Relaxed point defects in ScAlO3 (Pnma)

Each is one defect in a periodic cell, named by the atoms that it adds and removes. Nearby atoms may have rearranged, and its site needn't be the most stable one. Unless it was free, the lattice is the bulk crystal's, which may come from another functional.

One interstitial Cu atom (Al16CuO48Sc16, charge +1), loosely relaxed in r2SCAN:
81
Lattice="0 0 9.8572 -5.2234 -7.211 4.9286 5.2234 -7.211 4.9286" pbc="T T T"
Al -2.601 -3.61 2.482
Sc -0.358 -1.834 2.598
O 1.047 -3.142 3.424
O -1.558 -3.193 4.01
O -0.087 -5.408 4.37
Al 0.068 -3.568 4.938
Sc 2.885 -5.406 5.037
Sc -1.907 -5.423 5.204
O 0.235 -1.793 5.515
O -3.611 -6.818 5.874
O 1.613 -6.798 5.901
O 1.608 -4.016 5.904
O 4.21 -6.765 6.418
O -0.95 -6.788 6.487
O -0.959 -4.036 6.481
O -2.378 -8.989 6.799
O 2.846 -9.027 6.825
Al -2.611 -10.798 7.399
Al -2.621 -7.219 7.411
Al 2.634 -7.229 7.4
Sc 0.436 -5.406 7.357
Sc -0.357 -8.965 7.485
Sc -0.357 -1.848 7.487
O -2.828 -5.411 7.938
O 2.44 -5.408 7.98
O -4.213 -7.636 8.335
O 1.028 -7.625 8.35
O 1.016 -10.341 8.366
O 1.03 -3.189 8.351
O -1.608 -10.278 8.894
O 3.647 -7.673 8.9
O -1.597 -7.6 8.926
O -1.593 -3.218 8.921
O -0.539 -12.633 9.031
O -0.201 -5.407 9.302
Cu 1.226 -12.6 9.461
Sc 2.256 -9.027 9.757
Sc -2.97 -8.944 9.773
Al 5.208 -7.228 9.845
Al -0.116 -10.656 9.867
Al 0.007 -7.198 9.873
Sc -2.233 -5.408 9.949
Al 0.008 -3.615 9.872
Sc 2.952 -5.41 9.986
O 0.213 -8.969 10.468
O 0.213 -1.842 10.464
O 1.601 -11.208 10.814
O -3.629 -6.782 10.797
O 1.593 -6.779 10.813
O 1.591 -4.038 10.815
O -1.019 -11.257 11.346
O -1.018 -6.763 11.389
O 4.179 -6.791 11.351
O -1.02 -4.045 11.388
O 2.846 -9.039 11.726
O -2.376 -8.995 11.756
Sc 0.374 -5.404 12.199
Sc 0.345 -12.614 12.256
Al -2.592 -10.796 12.331
Al 2.606 -10.811 12.337
Al -2.599 -7.204 12.338
Al 2.611 -7.231 12.328
Sc -0.358 -8.984 12.46
O -2.795 -5.408 12.891
O 2.357 -5.41 12.892
O 1.013 -10.397 13.265
O -4.208 -7.683 13.289
O 1.046 -7.677 13.281
O -1.576 -10.351 13.828
O 3.614 -7.757 13.821
O -1.559 -7.617 13.872
O -0.224 -12.618 14.236
Sc 2.257 -9.086 14.7
Sc -2.97 -8.989 14.687
Al -0.015 -10.799 14.776
Al 5.108 -7.359 14.788
Al 0.076 -7.249 14.795
O 0.236 -9.024 15.372
O 1.592 -11.246 15.73
O -1.047 -11.239 16.281
Sc 0.316 -12.623 16.973

One interstitial Cu atom (Al16CuO48Sc16, charge +3), loosely relaxed in r2SCAN:
81
Lattice="0 0 9.8572 -5.2234 -7.211 4.9286 5.2234 -7.211 4.9286" pbc="T T T"
Sc -0.272 -1.924 2.829
O 1.095 -3.206 3.494
O -1.571 -3.163 3.991
O -0.098 -5.398 4.351
Cu -4.43 -6.124 4.811
Al 0.084 -7.216 4.936
Al 0.003 -0.004 4.928
Sc -1.991 -5.458 5.017
Sc 2.893 -5.265 5.017
Al 0.052 -3.613 4.989
O 0.206 -1.798 5.478
O -3.272 -6.965 5.796
O 1.639 -6.703 5.876
O 1.569 -3.992 5.965
O 4.24 -6.539 6.381
O -1.04 -4.101 6.423
O -0.906 -6.798 6.496
O 3.072 -8.834 6.568
O -2.365 -9.004 6.848
Sc 0.405 -5.419 7.326
Al -2.593 -10.802 7.402
Al 2.614 -7.121 7.404
Al -2.54 -3.679 7.407
Sc -0.354 -8.938 7.488
Al -2.567 -7.2 7.46
Sc -0.356 -1.748 7.476
O -2.861 -5.415 7.964
O 2.436 -5.352 8.019
O 1.118 -10.222 8.327
O -4.189 -7.627 8.344
O 1.059 -7.59 8.321
O 1.011 -3.069 8.4
O 3.674 -7.634 8.843
O -1.601 -10.289 8.904
O -1.575 -3.211 8.93
O -0.42 -12.351 8.95
O -1.568 -7.604 8.952
O -0.186 -5.401 9.296
Sc 2.276 -8.921 9.721
Al -0.04 -10.699 9.798
Sc -2.948 -8.954 9.794
Al 0.023 -7.196 9.862
Al 0.038 -3.638 9.895
Sc -2.206 -5.399 9.96
Sc 2.934 -5.407 10.018
O 0.269 -9.006 10.438
O 0.3 -1.912 10.635
O 1.39 -11.647 10.655
O -3.619 -6.767 10.805
O 1.618 -6.822 10.795
O 1.587 -4.088 10.852
O -1.05 -11.138 11.361
O 4.193 -6.859 11.388
O -0.992 -6.772 11.38
O -1.034 -4.071 11.401
O 2.812 -9.127 11.712
O -2.456 -8.94 11.799
Sc 0.388 -5.413 12.201
Al 2.582 -7.248 12.319
Al -2.57 -7.145 12.331
Al -2.595 -3.624 12.33
Sc 0.263 -12.44 12.4
Al -2.637 -10.75 12.378
Sc -0.414 -8.987 12.391
O -2.862 -5.38 12.924
O 2.39 -5.443 12.895
O 0.975 -10.466 13.19
O 1.027 -7.719 13.263
O -4.248 -7.501 13.354
O -1.587 -10.318 13.85
O 3.538 -7.789 13.802
O -1.534 -7.573 13.833
O -0.23 -12.602 14.348
Sc 2.072 -9.201 14.525
Sc -2.961 -8.909 14.727
Al -0.09 -10.778 14.816
Al 4.299 -7.979 15.295
O 0.22 -9.013 15.363
O 1.604 -11.183 15.706
O -1.043 -11.229 16.317
Sc 0.361 -12.612 16.919

One interstitial Cu atom (Al16CuO48Sc16, charge -1), loosely relaxed in r2SCAN:
81
Lattice="0 0 9.8572 -5.2234 -7.211 4.9286 5.2234 -7.211 4.9286" pbc="T T T"
Sc -0.301 -1.708 2.484
O 1.11 -3.14 3.377
O -1.355 -2.904 3.697
O -0.244 -5.368 4.324
Al 0.106 -3.61 4.836
Al -0.015 -7.168 4.922
Sc -2.432 -5.706 4.912
Sc 3.004 -5.36 4.998
Cu -2.072 -3.435 5.502
O 0.25 -1.786 5.517
O 1.58 -6.725 5.825
O 1.637 -4.003 5.822
O -3.72 -6.944 5.939
O 4.167 -6.793 6.375
O -1.08 -6.717 6.419
O -2.379 -9.021 6.822
O 2.798 -8.947 6.778
O -0.752 -3.914 6.761
Al 2.607 -7.165 7.324
Sc 0.376 -5.454 7.299
Al 2.651 -10.755 7.4
Al -2.609 -7.218 7.429
Sc -0.363 -9.064 7.519
Sc -0.375 -1.885 7.496
O 2.39 -5.387 7.949
O -2.853 -5.457 8.09
O 0.962 -7.583 8.259
O 1.036 -10.385 8.353
O -4.197 -7.631 8.381
O 1.085 -3.147 8.388
O -1.562 -10.424 8.919
O -1.579 -7.697 8.908
O 3.65 -7.469 8.867
O -1.653 -3.185 8.999
O -0.194 -12.645 9.232
O -0.236 -5.415 9.273
Sc 2.187 -8.744 9.627
Sc -2.959 -9.05 9.738
Al -0.049 -7.197 9.84
Al 0.003 -3.629 9.849
Al 0.041 -10.843 9.907
Al -5.212 -7.205 9.883
Sc 3 -5.413 9.931
Sc -2.252 -5.367 10.057
O 0.221 -9.02 10.437
O 0.183 -1.842 10.357
O -3.637 -6.762 10.8
O 1.59 -6.792 10.755
O 1.6 -4.061 10.796
O 1.325 -11.523 11.058
O -1.015 -4.082 11.345
O -1.08 -11.279 11.378
O -1.02 -6.791 11.366
O 4.193 -6.752 11.366
O -2.379 -9.007 11.724
O 2.813 -9.011 11.754
Sc 0.362 -5.418 12.213
Sc 0.269 -12.734 12.272
Al -2.613 -10.801 12.314
Al -2.63 -7.237 12.278
Al 2.618 -7.215 12.302
Sc -0.361 -9.001 12.414
Al 2.496 -10.913 12.53
O -2.818 -5.395 12.799
O 2.392 -5.417 12.878
O 0.99 -7.604 13.24
O -4.19 -7.643 13.253
O 1.006 -10.295 13.351
O -1.584 -10.359 13.841
O 3.619 -7.654 13.811
O -1.606 -7.633 13.819
O -0.198 -12.565 14.275
Sc -2.997 -9.019 14.695
Sc 2.223 -8.961 14.69
Al 5.193 -7.242 14.733
Al -0.015 -10.766 14.81
O 0.195 -8.956 15.384
O 1.578 -11.195 15.757
O -1.016 -11.218 16.316
Sc 0.38 -12.585 17.109
Al -2.595 -10.827 17.235

One interstitial Cu atom (Al16CuO48Sc16, atomic moments summing to 0.9 μB), loosely relaxed in r2SCAN:
81
Lattice="0 0 9.8572 -5.2234 -7.211 4.9286 5.2234 -7.211 4.9286" pbc="T T T"
Al -0.004 -0.014 0.02
Sc -0.303 -1.767 2.547
O 1.06 -3.179 3.395
O -1.472 -3.063 3.867
O -0.246 -5.401 4.352
Sc -2.413 -4.645 4.83
Al 0.052 -7.193 4.927
Al 0.077 -3.607 4.918
Cu -2.45 -6.924 5.028
Sc 3.011 -5.433 5.021
O 0.238 -1.827 5.532
O 1.609 -6.773 5.85
O 1.597 -4.072 5.853
O -3.848 -6.717 6.116
O 4.164 -6.758 6.44
O -1.052 -4.002 6.425
O -0.921 -6.904 6.569
O -2.396 -9.01 6.825
O 2.864 -8.991 6.767
Sc 0.344 -5.406 7.269
Al -2.581 -10.824 7.399
Al 2.614 -7.209 7.378
Al 2.612 -3.64 7.352
Sc -0.365 -8.976 7.484
Al -2.619 -7.182 7.494
Sc -0.364 -1.794 7.501
O 2.37 -5.426 7.959
O -2.822 -5.397 8.052
O 1.05 -7.669 8.338
O 1.013 -3.213 8.301
O 1.142 -10.43 8.41
O -4.172 -7.698 8.42
O -1.554 -10.371 8.898
O 3.661 -7.598 8.905
O -1.569 -3.139 8.914
O -1.59 -7.647 8.962
O -0.173 -12.613 9.266
O -0.217 -5.416 9.257
Sc -2.956 -9.026 9.748
Sc 2.279 -8.926 9.757
Al 0.021 -7.203 9.848
Al -0.017 -3.631 9.836
Al -0.022 -10.789 9.87
Al -5.201 -7.23 9.884
Sc 3.017 -5.429 9.919
Sc -2.233 -5.443 10.016
O 0.223 -8.994 10.408
O 0.238 -1.825 10.417
O -3.614 -6.813 10.809
O 1.623 -6.773 10.784
O 1.634 -4.028 10.764
O 1.419 -11.189 11.014
O -1.064 -11.267 11.346
O -0.99 -4.055 11.344
O -0.983 -6.778 11.366
O 4.234 -6.792 11.396
O -2.373 -9.053 11.719
O 2.836 -9.003 11.769
Sc 0.366 -5.416 12.248
Sc 0.322 -12.582 12.257
Al -2.577 -7.258 12.279
Al 2.635 -7.195 12.314
Al 2.603 -10.815 12.398
Sc -0.304 -9.056 12.386
O -2.781 -5.408 12.775
O 2.405 -5.403 12.892
O 1.038 -10.344 13.336
O -4.159 -7.66 13.29
O 1.056 -7.63 13.255
O -1.439 -7.848 13.707
O -1.566 -10.517 13.818
O 3.65 -7.618 13.846
O -0.177 -12.635 14.261
Sc -2.969 -9.294 14.678
Sc 2.249 -8.975 14.651
Al 0.028 -10.818 14.814
O 0.245 -9.016 15.383
O 1.607 -11.241 15.715
O -0.989 -11.238 16.325
Sc 0.407 -12.628 17.14
Al 2.647 -10.752 17.127

One interstitial Cu atom (Al16CuO48Sc16, charge +2, atomic moments summing to 1 μB), loosely relaxed in r2SCAN:
81
Lattice="0 0 9.8572 -5.2234 -7.211 4.9286 5.2234 -7.211 4.9286" pbc="T T T"
Sc -0.324 -1.792 2.503
O 1.039 -3.136 3.447
O -1.578 -3.303 3.915
O -0.219 -5.533 4.246
Al 0.215 -3.948 4.8
Al -5.192 -7.186 4.971
Sc 2.993 -5.504 5.02
Sc -2.28 -5.408 5.004
Cu -1.156 -2.194 5.31
O 0.476 -1.575 5.809
O 1.596 -6.817 5.879
O -3.645 -6.739 5.902
O 1.614 -4.14 5.882
O -0.985 -3.97 6.314
O -1.02 -6.736 6.43
O 4.227 -6.827 6.511
O -2.43 -9.003 6.804
O 2.836 -9.016 6.85
Sc 0.383 -5.438 7.328
Al -2.621 -7.184 7.389
Al 2.614 -7.242 7.39
Al 2.623 -3.634 7.392
Sc -0.43 -9.032 7.451
Sc -0.306 -1.743 7.734
O -2.816 -5.37 7.942
O 2.398 -5.48 8.016
O 0.968 -10.372 8.331
O 0.97 -7.646 8.322
O 1.033 -3.215 8.337
O -4.196 -7.644 8.379
O -1.61 -10.398 8.898
O -1.608 -7.633 8.879
O -1.592 -3.163 8.885
O 3.695 -7.822 9.032
O -0.229 -12.632 9.293
O -0.234 -5.402 9.279
Sc 1.875 -8.971 9.661
Sc -2.906 -8.997 9.758
Al -0.097 -7.179 9.841
Al -0.073 -10.857 9.864
Al -5.123 -7.102 9.909
Sc -2.272 -5.33 9.941
Al 0.009 -3.622 9.855
Sc 2.971 -5.401 10.002
O 0.068 -9.011 10.435
O 0.224 -1.806 10.38
O 1.575 -11.199 10.77
O 1.555 -6.812 10.769
O -3.608 -6.626 10.835
O 1.573 -4.057 10.823
O -1.046 -11.303 11.375
O -1.051 -6.763 11.361
O 4.181 -6.709 11.387
O -1.025 -4.032 11.352
O 2.818 -8.998 11.714
O -2.379 -9.022 11.754
Sc 0.354 -5.462 12.107
Sc 0.361 -12.601 12.233
Al 2.571 -10.788 12.314
Al -2.615 -7.189 12.317
Al 2.603 -7.213 12.318
Al 2.599 -3.617 12.328
Sc -0.389 -9.017 12.461
O -2.854 -5.384 12.913
O 2.352 -5.418 12.903
O 0.999 -10.394 13.252
O 1.039 -7.698 13.262
O -4.168 -7.612 13.316
O -1.6 -10.402 13.839
O -1.596 -7.666 13.833
O 3.628 -7.625 13.874
O -0.238 -12.611 14.203
Sc -2.943 -9.022 14.668
Sc 2.224 -9.019 14.7
Al -0.014 -10.812 14.778
Al -0.005 -7.245 14.776
O 0.192 -9.017 15.355
O 1.587 -11.184 15.714
O -1.032 -11.223 16.309
Sc 0.352 -12.579 17.165
Al 2.596 -10.816 17.221

One O vacancy (Al24O71Sc24), relaxed in r2SCAN:
119
Lattice="5.2234 -7.211 -4.9286 -5.2234 -7.211 -4.9286 0 -7.211 -19.7145" pbc="T T T"
Sc 0.365 -19.818 -27.206
O -1.59 -17.585 -25.589
Sc -2.973 -16.22 -24.749
Sc 2.252 -16.227 -24.746
Al 0.006 -18.024 -24.646
O 0.226 -16.228 -24.048
O -3.624 -13.976 -23.699
O 1.592 -13.98 -23.701
O -1.018 -13.98 -23.124
O 4.2 -13.972 -23.128
O -2.381 -16.224 -22.772
Sc 0.369 -12.631 -22.288
Al -2.613 -14.422 -22.179
Al 2.616 -14.423 -22.181
Sc -0.364 -16.223 -22.073
O -2.847 -12.604 -21.575
O 2.383 -12.617 -21.585
O 1.017 -14.862 -21.236
O 1.018 -10.367 -21.235
O -1.595 -14.862 -20.658
O -1.596 -10.376 -20.666
O -0.23 -12.618 -20.311
O 4.996 -12.615 -20.301
Al 0.001 -18.025 -19.718
Al 0.002 -14.42 -19.715
Al 0.005 -10.817 -19.715
Sc -2.244 -12.616 -19.603
Sc 2.98 -12.62 -19.608
O 0.235 -16.223 -19.122
O 0.233 -9.013 -19.119
O 1.597 -13.977 -18.771
O 1.598 -11.261 -18.771
O -3.621 -11.249 -18.784
O -1.015 -13.977 -18.194
O -1.015 -11.26 -18.195
O 4.209 -11.259 -18.194
O -2.376 -9.015 -17.826
Sc 0.365 -12.619 -17.355
Al 2.613 -10.817 -17.25
Al -2.608 -10.812 -17.248
Sc -0.363 -16.226 -17.146
Sc -0.361 -9.013 -17.142
O -2.843 -12.616 -16.658
O 2.38 -12.62 -16.654
O 1.017 -14.869 -16.308
O -4.206 -10.373 -16.308
O 1.017 -10.374 -16.305
O 1.02 -7.654 -16.303
O -1.595 -14.868 -15.73
O -1.592 -10.374 -15.723
O 3.629 -10.37 -15.73
O -1.591 -7.649 -15.726
O -0.232 -12.622 -15.381
Sc -2.971 -9.01 -14.895
Sc 2.249 -9.013 -14.894
Al 0 -14.425 -14.787
Al 0 -10.819 -14.783
Al 0.004 -7.211 -14.782
Sc -2.248 -12.624 -14.678
Sc 2.975 -12.619 -14.678
O 0.234 -9.014 -14.188
O 1.595 -13.981 -13.843
O -3.629 -11.264 -13.842
O 1.594 -11.263 -13.84
O 1.596 -6.763 -13.84
O -1.018 -13.985 -13.267
O -1.017 -11.269 -13.262
O 4.207 -11.251 -13.267
O -1.015 -6.766 -13.263
O -2.377 -9.016 -12.919
O 2.844 -9.013 -12.917
Sc 0.366 -12.628 -12.427
Sc 0.363 -5.406 -12.426
Al -2.61 -10.82 -12.321
Al 2.61 -10.816 -12.322
Al -2.611 -7.212 -12.322
Al 2.612 -7.21 -12.321
Sc -0.362 -9.013 -12.212
O 2.382 -12.619 -11.729
O -4.206 -10.374 -11.38
O 1.02 -10.371 -11.375
O 1.018 -7.654 -11.376
O -1.596 -10.376 -10.8
O 3.629 -10.376 -10.801
O -1.594 -7.658 -10.802
O -0.231 -5.407 -10.453
O -0.229 -12.614 -10.447
Sc -2.974 -9.015 -9.962
Sc 2.246 -9.015 -9.965
Al 0 -10.812 -9.856
Al -0.002 -7.214 -9.853
O -4.992 -9.018 -9.262
O 0.233 -9.014 -9.264
O 1.597 -11.252 -8.903
O 1.593 -6.77 -8.907
O -1.006 -11.239 -8.323
O -1.022 -6.75 -8.345
O -2.381 -9.015 -7.989
O 2.838 -9.026 -7.983
Sc 0.359 -5.399 -7.513
Al -2.6 -7.216 -7.397
Al 2.607 -7.22 -7.388
Sc -0.357 -9.066 -7.276
O 2.371 -5.418 -6.794
O 1.029 -7.717 -6.441
O -4.201 -7.65 -6.448
O -1.592 -7.658 -5.874
O 3.64 -7.653 -5.88
O -0.227 -5.419 -5.535
Al -5.222 -7.207 -4.925
Al 0.001 -7.222 -4.936
Al 0.004 -3.611 -4.932
Sc -2.245 -5.414 -4.83
Sc 2.976 -5.414 -4.824
O 1.598 -4.054 -3.988
O -1.01 -4.063 -3.417
Al -2.581 -3.617 -2.474
Al 2.607 -3.604 -2.466
Sc -0.358 -1.791 -2.354
